Relaxed structures: Pm-3m FeRh(110) on Fm-3m Cu(110)

3 cells of FeRh(110) on 4 of Cu(110), with [1-11] along [1-10]; the film is strained by −2.3% and −2.3% in the plane and +2.6% along its normal. The learned potential PET-MAD placed the film on the substrate, for up to three pairs of terminations. DFT then relaxed up to 6 Å on each side of the interface, with the rest of the substrate held and the rest of the film rigid, and the same atoms of each slab alone.

The interface (40 Cu, 18 Fe and 18 Rh atoms), relaxed in r2SCAN+rVV10:
76
Lattice="5.0479 0 0 0 7.1388 0 0 0 38.4" pbc="T T F"
Cu 1.266 1.783 7.21
Cu 3.789 1.783 7.21
Cu 1.266 5.352 7.21
Cu 3.789 5.352 7.21
Cu 0.004 3.568 8.346
Cu 2.528 3.568 8.346
Cu 0.004 7.137 8.346
Cu 2.528 7.137 8.346
Cu 1.267 1.785 9.643
Cu 3.791 1.785 9.643
Cu 1.267 5.354 9.643
Cu 3.791 5.354 9.643
Cu 0.001 0 10.878
Cu 2.525 0 10.878
Cu 0.001 3.569 10.878
Cu 2.525 3.569 10.878
Cu 1.262 1.785 12.116
Cu 3.786 1.785 12.116
Cu 1.262 5.354 12.116
Cu 3.786 5.354 12.116
Cu 2.525 3.574 13.387
Cu 5.044 3.576 13.389
Cu 0.002 7.133 13.389
Cu 2.522 7.135 13.387
Cu 1.26 1.788 14.638
Cu 3.785 1.781 14.638
Cu 1.261 5.354 14.666
Cu 3.784 5.355 14.667
Cu 2.508 3.617 15.913
Cu 5.029 3.615 15.916
Cu 0.014 7.094 15.916
Cu 2.536 7.092 15.913
Cu 1.262 1.778 17.076
Cu 3.78 1.792 17.076
Cu 1.252 5.344 17.312
Cu 3.791 5.365 17.315
Cu 2.363 0.098 18.363
Cu 4.882 0.144 18.381
Cu 0.16 3.427 18.381
Cu 2.678 3.471 18.363
Fe 2.521 1.785 20.236
Fe 4.138 4.202 20.356
Fe 0.904 6.508 20.357
Rh 5.045 1.786 20.474
Rh 1.615 4.163 20.523
Rh 3.427 6.546 20.523
Rh 1.691 0.604 22.542
Rh 3.351 2.968 22.542
Fe 4.216 0.604 22.552
Fe 0.826 2.967 22.552
Fe 2.521 5.355 22.56
Rh 5.045 5.355 22.581
Fe 2.521 1.786 24.698
Rh 5.045 1.786 24.698
Rh 1.68 4.163 24.698
Fe 4.2 4.161 24.699
Fe 0.843 6.549 24.699
Rh 3.362 6.547 24.698
Rh 1.68 0.596 26.838
Fe 4.204 0.596 26.838
Fe 0.838 2.975 26.838
Rh 3.362 2.975 26.838
Fe 2.521 5.355 26.838
Rh 5.045 5.355 26.838
Fe 2.521 1.786 29.003
Rh 5.045 1.786 29.003
Rh 1.68 4.165 29.003
Fe 4.204 4.165 29.003
Fe 0.838 6.545 29.003
Rh 3.362 6.545 29.003
Rh 1.68 0.596 31.167
Fe 4.204 0.596 31.167
Fe 0.838 2.975 31.167
Rh 3.362 2.975 31.167
Fe 2.521 5.355 31.167
Rh 5.045 5.355 31.167

The strained slab of Pm-3m FeRh(110) alone (18 Fe and 18 Rh atoms), relaxed in r2SCAN+rVV10:
36
Lattice="5.0479 0 0 0 7.1388 0 0 0 24" pbc="T T F"
Fe 2.514 1.793 6.551
Fe 4.196 4.173 6.551
Fe 0.831 6.552 6.551
Rh 5.037 1.793 6.773
Rh 1.672 4.173 6.773
Rh 3.355 6.552 6.773
Rh 1.673 0.602 8.792
Fe 4.197 0.602 8.78
Fe 0.832 2.982 8.78
Rh 3.356 2.982 8.792
Fe 2.515 5.361 8.78
Rh 5.038 5.362 8.792
Fe 2.516 1.791 10.942
Rh 5.04 1.791 10.937
Rh 1.675 4.17 10.937
Fe 4.199 4.171 10.942
Rh 3.357 6.55 10.937
Fe 0.833 6.55 10.942
Rh 1.678 0.599 13.082
Fe 4.202 0.599 13.082
Fe 0.837 2.978 13.082
Rh 3.36 2.978 13.082
Fe 2.519 5.358 13.082
Rh 5.043 5.358 13.082
Fe 2.519 1.788 15.247
Rh 5.043 1.788 15.247
Rh 1.678 4.168 15.247
Fe 4.202 4.168 15.247
Fe 0.837 6.548 15.247
Rh 3.36 6.548 15.247
Rh 1.678 0.599 17.412
Fe 4.202 0.599 17.412
Fe 0.837 2.978 17.412
Rh 3.36 2.978 17.412
Fe 2.519 5.358 17.412
Rh 5.043 5.358 17.412
